Relaxed structures: amorphous Si75B25 oxynitride with 62% N

A learned potential made each cell by melting and quenching, and DFT then relaxed it at 0 K.

A cell of the glass, with its volume free (B11N37O23Si31), relaxed in r2SCAN+rVV10:
102
Lattice="10.5476 0 0 0 10.5476 0 0 0 10.5476" pbc="T T T"
O 2.945 5.693 0.238
B 1.679 1.006 0.505
N 7.947 6.777 0.551
Si 0.21 3.004 0.722
Si 5.014 9.528 0.679
N 0.719 10.517 0.809
O 1.688 2.26 1.044
Si 3.558 7.007 0.954
Si 7.809 9.768 0.995
B 6.021 3.188 1.107
N 6.679 4.435 1.077
O 8.109 0.801 1.19
B 7.349 5.639 1.193
O 3.698 10.165 1.44
B 8.99 7.423 1.456
O 0.095 4.333 1.619
N 9.108 8.845 1.577
N 6.33 9.311 1.818
Si 9.256 1.698 1.922
O 4.714 6.466 1.929
N 2.61 8.001 1.959
O 9.727 6.589 2.229
Si 10.483 9.738 2.152
O 5.665 2.595 2.286
B 3.425 9.138 2.33
N 6.968 5.142 2.482
O 8.424 2.739 2.836
Si 10.462 5.3 2.912
N 10.124 0.628 3
Si 5.498 5.818 3.138
O 0.541 8.683 3.201
Si 1.701 7.543 3.293
N 1.53 5.79 3.381
O 4.235 9.03 3.406
Si 5.827 8.796 3.503
Si 5.298 3.021 3.821
N 4.416 4.593 3.78
N 6.226 7.145 4.003
Si 8.521 3.345 4.327
N 9.575 4.741 4.281
Si 2.715 4.825 4.321
N 4.215 1.901 4.457
Si 9.726 0.709 4.644
B 3.029 2.379 4.65
O 8.251 0.094 4.71
O 2.344 7.932 4.722
N 1.943 3.242 4.751
N 6.779 3.347 4.844
O 6.08 9.613 4.905
N 9.672 2.306 5.193
Si 6.999 6.736 5.522
B 9.901 5.317 5.664
N 0.061 6.682 5.661
Si 7.466 9.701 5.735
O 0.096 10.412 5.701
N 2.839 5.643 5.837
Si 0.555 3.001 5.918
Si 1.737 6.978 5.892
N 7.997 8.103 5.852
N 5.81 5.762 6.225
Si 6.21 4.039 6.325
N 8.411 5.77 6.357
Si 9.311 7.294 6.562
N 10.531 4.36 6.711
Si 4.225 5.479 6.837
N 4.656 3.772 7.001
Si 0.701 0.331 7.134
N 1.13 1.99 7.185
O 7.634 10.233 7.243
N 1.886 7.826 7.302
N 2.291 10.268 7.251
O 7.335 3.866 7.494
B 2.764 8.93 7.452
B 8.2 4.904 7.554
B 4.082 2.97 8.007
O 9.795 7.646 8.053
N 4.085 9.066 8.089
N 4.572 1.569 8.279
Si 3.524 0.191 8.372
N 3.961 6.198 8.379
N 10.133 0.009 8.506
Si 10.501 4.572 8.452
Si 0.827 7.417 8.587
Si 8.368 0.023 8.656
O 8.961 5.064 8.684
Si 1.637 2.421 8.788
N 2.947 3.555 8.777
N 1.106 5.74 8.874
N 6.485 7.326 8.893
Si 4.808 7.663 8.904
O 7.474 1.375 9.01
Si 2.74 5.275 9.214
Si 5.894 1.445 9.412
N 0.303 3.22 9.535
N 2.112 0.821 9.583
Si 0.73 9.945 9.739
N 1.169 8.396 9.84
B 7.276 7.133 9.901
O 7.975 9.57 9.903
O 5.482 0.004 10.083
O 5.69 2.643 10.446
N 4.427 8.081 10.518

A cell of the glass, with its volume free (B10N36O21Si30), relaxed in r2SCAN+rVV10:
97
Lattice="10.4131 0 0 0 10.4131 0 0 0 10.4131" pbc="T T T"
N 2.726 5.185 0.124
Si 1.616 9.859 0.074
N 0.337 0.584 0.175
O 2.977 0.291 0.322
N 9.929 2.994 0.515
N 5.982 5.719 0.705
O 7.965 9.814 0.883
B 0.137 1.733 0.978
Si 6.818 4.266 1.027
B 4.609 1.714 1.146
Si 7.442 6.63 1.06
O 3.945 3.056 1.203
N 8.333 5.154 1.269
N 1.897 8.613 1.25
Si 3.585 8.081 1.356
Si 9.653 4.23 1.689
O 4.677 9.223 1.674
O 0.549 1.694 2.31
O 7.722 7.624 2.313
N 6.332 3.343 2.395
O 0.417 5.105 2.356
Si 7.824 9.262 2.409
N 4.67 1.331 2.493
B 1.41 8.718 2.529
O 3.579 7.141 2.652
Si 4.565 3.151 2.897
Si 5.026 10.154 2.954
O 9.051 3.179 3.071
O 6.595 9.906 3.207
O 4.464 4.771 3.291
O 9.05 9.654 3.351
Si 10.371 2.228 3.723
Si 7.415 3.412 3.722
N 1.093 8.817 3.761
Si 3.799 6.113 3.851
Si 0.76 5.242 3.97
N 3.379 2.816 4.248
N 7.424 5.066 4.168
O 2.239 5.814 4.336
O 4.262 9.526 4.266
N 0.836 3.546 4.393
Si 10.207 9.556 4.472
B 8.456 5.888 4.698
N 9.897 6.066 4.746
N 0.02 0.906 4.831
B 2.113 3.122 4.832
N 7.249 2.335 4.951
N 5.009 6.832 4.981
Si 6.427 5.81 5.415
Si 4.677 8.526 5.489
B 3.633 2.315 5.553
N 7.823 6.762 5.746
O 9.817 8.678 5.845
Si 9.452 7.093 6.129
Si 1.046 1.071 6.185
O 4.766 2.017 6.154
N 2.248 2.409 6.194
Si 6.293 2.713 6.211
O 1.901 10.138 6.205
O 5.784 9.444 6.323
N 6.018 4.426 6.473
N 3.436 8.257 6.666
N 3.345 5.184 7.005
O 9.922 6.308 7.488
Si 2.611 9.521 7.54
Si 3.637 6.868 7.556
Si 5.627 10.39 7.636
N 0.515 1.467 7.729
Si 4.907 4.856 7.688
N 6.453 1.748 7.781
B 2.145 5.357 7.833
Si 1.586 2.785 7.915
N 1.046 4.425 7.878
B 10.134 5.014 7.972
N 3.98 0.069 8.1
N 5.212 6.482 8.203
B 7.565 0.927 8.437
O 9.126 4.268 8.533
N 2.273 6.638 8.563
N 6.936 10.064 8.672
N 1.47 9.614 8.806
Si 10.226 0.3 8.942
N 8.773 1.417 8.911
N 4.839 3.84 9.032
O 9.324 9.282 9.075
N 2.644 2.486 9.218
Si 5.925 2.584 9.297
Si 3.589 1.035 9.445
Si 8.834 3.007 9.559
Si 7.85 9.143 9.782
B 2.879 6.385 9.864
Si 5.539 6.839 9.856
N 7.23 3.246 10.114
Si 3.424 3.809 10.116
N 7.132 7.617 10.065
N 5.081 1.428 10.223
N 3.953 7.441 10.271

A cell of the glass, with its volume free (B10N36O23Si31), relaxed in r2SCAN+rVV10:
100
Lattice="10.6183 0 0 0 10.6183 0 0 0 10.6183" pbc="T T T"
Si 8.753 8.574 0.123
N 1.703 10.181 0.146
Si 6.176 2.596 0.157
N 4.478 2.829 0.368
B 10.482 4.199 0.512
B 7.653 4.86 0.603
N 3.499 8.207 0.712
N 5.51 6.384 0.81
Si 3.832 6.535 0.905
N 8.563 10.059 0.876
O 6.015 1.174 1.034
N 7.313 3.527 0.999
Si 9.694 0.692 1.201
O 9.57 7.654 1.228
N 9.751 3.632 1.39
O 6.214 9.389 1.511
B 8.508 2.902 1.569
N 7.936 5.771 1.727
Si 7.236 0.175 1.772
Si 4.38 1.791 1.82
Si 1.826 10.509 1.893
N 8.452 1.559 1.961
O 0.351 0.52 2.199
N 3.184 0.78 2.156
Si 6.357 6.192 2.296
Si 9.341 6.536 2.441
Si 3.273 8.238 2.435
O 3.407 6.583 2.512
N 1.751 8.888 2.675
O 5.442 4.945 2.809
N 0.45 6.515 3.011
O 5.053 2.617 3.068
B 0.679 8.05 3.124
Si 5.929 9.11 3.069
B 5.662 3.784 3.441
O 4.332 8.984 3.413
N 6.749 0.004 3.465
N 6.463 7.482 3.465
O 10.324 8.75 3.818
N 8.749 6.659 4.067
B 0.687 5.813 4.302
O 6.528 3.887 4.505
B 7.441 7.099 4.463
O 9.086 0.239 4.633
O 1.008 4.469 4.559
Si 7.522 0.511 4.919
Si 10.19 9.781 5.038
N 0.474 6.652 5.521
Si 9.376 7.274 5.597
O 0.891 10.52 5.583
O 6.725 10.037 5.832
Si 1.135 3.533 5.942
N 7.546 7.293 5.901
N 7.695 1.993 5.96
Si 6.527 3.221 5.961
O 2.592 2.824 6.09
O 5.075 2.59 6.171
B 4.337 9.507 6.172
N 0.004 2.318 6.259
N 3.496 10.472 6.253
N 9.657 8.803 6.353
N 5.004 8.357 6.614
Si 6.745 8.613 6.603
Si 0.444 0.778 6.889
Si 9.078 2.158 7.009
Si 1.078 6.225 7.043
Si 3.825 2.656 7.146
O 6.756 4.307 7.169
N 0.996 4.557 7.3
N 9.447 0.54 7.559
O 2.817 6.525 7.617
Si 9.062 9.489 7.845
Si 3.083 0 7.886
Si 4.09 7.787 7.942
O 7.467 9.081 7.975
N 10.363 6.535 8.116
N 1.435 0.438 8.194
N 9.07 3.585 8.18
N 3.888 1.434 8.388
N 3.761 3.869 8.419
Si 10.36 4.752 8.472
Si 7.442 3.995 8.62
N 3.234 9.046 8.687
N 5.006 6.618 8.807
Si 3.68 5.462 8.861
B 10.587 7.589 9.131
O 6.666 2.651 9.217
N 9.734 8.737 9.277
Si 3.495 2.594 9.625
Si 1.137 0.879 9.84
N 7.381 5.249 9.792
N 1.183 7.389 9.936
Si 6.358 6.65 9.982
O 1.975 2.278 10.109
N 0.427 4.921 10.088
B 1.478 6.01 10.218
O 7.372 7.872 10.211
Si 2.37 8.735 10.201
O 10.262 1.223 10.357
N 2.896 5.618 10.393

A cell of the glass, with its volume free (B10N36O23Si31), relaxed in r2SCAN+rVV10:
100
Lattice="10.6726 0 0 0 10.6726 0 0 0 10.6726" pbc="T T T"
Si 9.958 7.391 0.007
N 8.353 2.316 0.125
O 1.962 9.682 0.334
N 6.732 6.996 0.382
O 8.312 4.727 0.471
Si 2.648 5.601 0.498
Si 5.011 7.145 0.519
B 7.652 3.539 0.585
B 5.542 9.406 0.675
Si 1.796 2.732 0.822
N 0.464 1.565 0.908
N 6.191 3.641 0.936
N 9.004 8.335 1.093
Si 9.454 1.861 1.349
N 0.091 6.916 1.529
N 6.602 9.596 1.538
Si 7.431 8.001 1.593
B 10.183 8.183 2.006
N 8.952 0.465 2.15
N 2.541 5.844 2.241
N 4.661 7.182 2.179
O 2.47 2.928 2.255
Si 5.734 2.834 2.357
O 9.159 3.076 2.404
Si 7.306 0.106 2.628
N 6.384 1.453 2.766
Si 0.94 6.123 2.781
O 0.339 4.623 2.918
B 3.655 6.507 2.889
N 0.11 9.039 2.916
Si 10.262 10.549 3.011
N 7.073 7.295 3.14
Si 9.62 4.137 3.54
N 4.666 3.396 3.635
O 3.495 0.999 3.671
Si 3.084 2.569 3.696
Si 5.386 7.748 3.711
O 4.721 9.326 3.757
B 8.151 6.737 3.999
N 0.417 0.804 4.125
O 7.605 10.059 4.068
N 8.565 5.318 4.193
N 4 6.732 4.316
O 0.735 6.766 4.302
Si 3.95 10.428 4.61
N 8.836 7.728 4.771
N 2.004 2.948 5.023
Si 5.48 3.19 5.14
N 9.795 3.318 5.082
Si 0.403 2.204 5.185
Si 7.717 8.952 5.26
O 2.546 9.979 5.323
Si 10.435 7.604 5.358
N 6.215 8.092 5.415
Si 0.999 10.443 5.442
N 6.937 3.545 5.59
Si 8.407 4.296 5.66
Si 3.385 6.53 5.845
O 0.175 9.125 5.763
O 4.842 0.231 5.921
N 4.37 2.593 6.281
O 3.254 5 6.28
B 5.411 7.926 6.441
N 0.588 1.086 6.523
Si 2.871 3.448 6.455
O 2.14 7.36 6.562
N 8.012 9.627 6.744
B 4.445 1.224 6.783
O 10.238 6.908 6.802
N 4.334 7.484 7.09
N 8.479 4.947 7.289
B 2.983 7.964 7.484
B 8.444 10.469 7.588
Si 9.722 5.952 7.958
O 4.01 0.984 8.063
Si 0.047 1.151 8.104
N 2.316 3.146 8.058
B 7.476 4.299 8.174
O 7.564 2.929 8.322
N 9.059 0.686 8.424
O 0.476 5.231 8.355
O 2.606 8.71 8.524
N 10.422 2.695 8.838
O 0.962 0.221 9.045
Si 3.444 2.199 9.018
Si 1.016 3.865 8.985
N 6.634 5.016 9.135
Si 8.756 2.22 9.151
O 4.674 3.155 9.418
N 9.08 6.535 9.465
O 0.241 8.284 9.716
Si 1.842 8.445 9.933
Si 5.382 4.367 10.189
Si 7.66 5.924 10.176
O 2.246 6.987 10.448
N 2.708 1.666 10.464
Si 1.473 0.482 10.56
N 1.657 4.223 10.629
N 4.722 8.729 10.589
N 4.308 5.603 10.654

A cell of the glass, with its volume free (B10N36O21Si30), relaxed in r2SCAN+rVV10:
97
Lattice="10.2897 0 0 0 10.2897 0 0 0 10.2897" pbc="T T T"
N 1.958 3.895 0.006
O 4.666 2.596 0.297
N 9.255 5.547 0.29
Si 8.712 1.45 0.427
O 6.675 4.181 0.415
N 8.909 3.153 0.556
Si 5.087 4.132 0.57
N 9.253 8.386 0.63
Si 8.319 6.911 0.73
Si 5.694 1.48 0.881
O 4.83 0.135 0.953
B 9.574 4.387 1.087
Si 4.76 8.814 1.127
B 2.178 9.048 1.161
Si 1.642 3.642 1.794
N 3.245 8.323 1.784
N 8.979 0.663 1.908
Si 9.732 9.387 1.934
N 1.166 9.625 1.952
O 4.821 4.436 2.103
N 0.231 4.548 2.165
N 7.56 6.71 2.245
O 6.23 1.987 2.342
N 1.13 2.096 2.346
O 5.805 8.515 2.296
B 3.888 5.131 2.846
N 2.554 4.6 2.902
Si 1.666 0.61 3.017
Si 9.816 1.685 3.031
Si 6.057 7.094 3.086
N 4.431 6.439 3.285
Si 3.093 7.558 3.328
N 9.331 8.659 3.448
O 3.226 0.651 3.494
Si 6.985 2.747 3.524
N 8.718 2.851 3.529
Si 0.868 5.28 3.648
Si 8.467 7.175 3.708
N 1.598 6.825 3.82
O 6.919 4.387 3.895
N 0.277 0.509 4.103
N 9.4 5.805 4.179
Si 8.526 4.375 4.387
B 10.055 9.454 4.42
N 6.922 7.446 4.569
N 2.894 8.649 4.689
Si 3.71 10.118 4.836
O 5.244 9.635 4.926
O 6.527 2.156 4.973
Si 1.558 7.755 5.269
N 1.018 4.406 5.515
N 0.201 8.716 5.612
Si 6.369 8.68 5.637
N 3.907 4.919 5.825
O 7.552 9.767 5.794
O 3.385 0.872 6.056
N 8.56 3.827 6.051
Si 7.175 2.838 6.327
B 4.914 4.319 6.342
Si 2.345 5.161 6.294
B 8.097 0.39 6.618
N 1.827 6.782 6.632
Si 10.1 4.139 6.777
N 9.422 0.205 6.945
O 5.92 3.739 6.922
B 10.08 9.178 6.883
O 7.507 1.53 7.2
N 5.809 8.277 7.248
Si 2.892 0.579 7.577
O 1.343 0.305 7.736
N 9.972 5.584 7.85
B 5.008 9.421 7.783
N 0.371 2.818 7.895
N 3.576 9.327 7.86
O 2.423 4.519 7.986
Si 0.804 6.925 8.008
Si 10.276 1.142 8.052
N 10.141 8.383 8.131
O 5.549 0.275 8.377
O 2.999 1.973 8.46
Si 1.854 3.09 8.744
O 7.947 4.055 8.734
Si 6.465 7.977 8.838
Si 8.665 5.519 8.959
N 7.509 9.36 9.036
B 6.759 0.294 9.095
N 2.185 6.848 9.214
Si 3.256 8.277 9.195
N 7.527 6.766 9.382
Si 9.203 9.198 9.391
Si 2.728 5.279 9.54
N 9.696 0.604 9.573
N 4.932 8.085 9.832
O 4.306 5.184 9.882
N 7.05 1.309 10.118
B 7.768 3.686 10.068
O 2.327 9.284 10.106

A cell of the glass, with its volume free (B11N37O23Si31), relaxed in r2SCAN+rVV10:
102
Lattice="10.6106 0 0 0 10.6106 0 0 0 10.6106" pbc="T T T"
Si 4.908 4.238 0.043
Si 7.366 5.954 0.135
Si 5.731 10.062 0.084
N 6.403 3.332 0.239
O 4.485 8.805 0.399
O 2.051 9.86 0.372
N 7.268 9.599 0.542
O 9.631 9.779 0.892
Si 3.83 1.762 1.028
N 0.714 5.749 1.042
N 5.275 0.813 1.074
Si 6.562 1.9 1.064
Si 0.374 4.055 1.155
N 4.077 3.429 1.345
N 9.35 3.634 1.347
Si 3.03 9.177 1.444
Si 2.192 6.332 1.599
Si 8.326 10.345 1.728
N 7.966 1.426 1.77
N 7.677 5.558 1.834
B 8.478 4.39 2.242
B 9.019 2.467 2.342
N 2.455 7.84 2.28
O 3.147 1.46 2.44
N 1.299 3.18 2.408
B 6.672 6.277 2.43
N 5.599 6.994 2.526
O 10.076 1.618 2.733
Si 2.944 3.716 2.678
N 3.077 5.419 2.733
B 0.736 1.936 3.044
N 3.455 9.72 3.038
O 8.253 9.47 3.063
N 8.382 3.484 3.386
Si 4.414 6.226 3.478
B 3.19 8.345 3.467
Si 2.957 0.549 3.78
N 1.28 0.89 4.026
O 3.434 3.278 4.174
N 5.34 5.179 4.446
N 3.826 7.537 4.467
Si 8.069 9.798 4.631
O 6.449 10.064 4.748
O 9.123 0.433 4.849
O 3.979 0.746 5.021
Si 8.402 3.877 5.035
Si 4.643 3.805 5.106
B 6.394 5.957 5.128
O 5.782 2.682 5.186
N 7.746 5.498 5.159
Si 0.103 0.452 5.306
B 4.786 7.924 5.504
N 8.591 8.47 5.605
Si 5.205 10.54 5.743
O 9.813 4.484 5.766
N 6.03 7.21 5.766
B 10.011 8.425 6.029
B 6.605 2.106 6.128
Si 9.156 5.955 6.126
N 10.562 7.058 6.242
O 0.391 1.685 6.313
N 7.908 2.728 6.257
N 4.436 9.112 6.324
N 0.094 9.677 6.394
O 4.061 4.277 6.54
N 6.11 0.936 6.812
Si 7.341 7.85 6.763
Si 1.173 6.724 7.445
O 2.146 7.995 7.395
N 8.325 6.568 7.517
Si 8.664 2.267 7.739
Si 3.564 8.725 7.718
Si 0.796 2.049 7.849
Si 3.129 4.185 7.827
N 6.907 8.931 7.888
N 8.627 0.558 7.951
N 2.358 2.651 7.999
Si 10.075 10.192 8.005
Si 6.952 10.556 7.992
N 2.02 5.414 8.107
O 10.073 2.942 8.195
O 4.397 7.641 8.637
O 3.199 10.007 8.619
N 0.722 0.553 8.751
Si 9.211 7.19 8.823
O 7.581 2.639 8.903
O 0.169 6.523 8.922
N 9.624 8.86 8.961
B 3.11 2.588 9.247
O 5.897 0.207 9.28
N 3.996 3.764 9.28
Si 2.144 0.148 9.6
O 7.961 4.816 9.736
B 7.413 3.586 9.812
Si 1.394 5.531 9.884
Si 4.351 7.068 10.129
N 2.953 1.541 10.205
O 1.048 3.906 10.206
N 8.368 7.238 10.31
Si 8.696 8.922 10.431
N 5.574 5.896 10.488
N 2.837 6.431 10.568
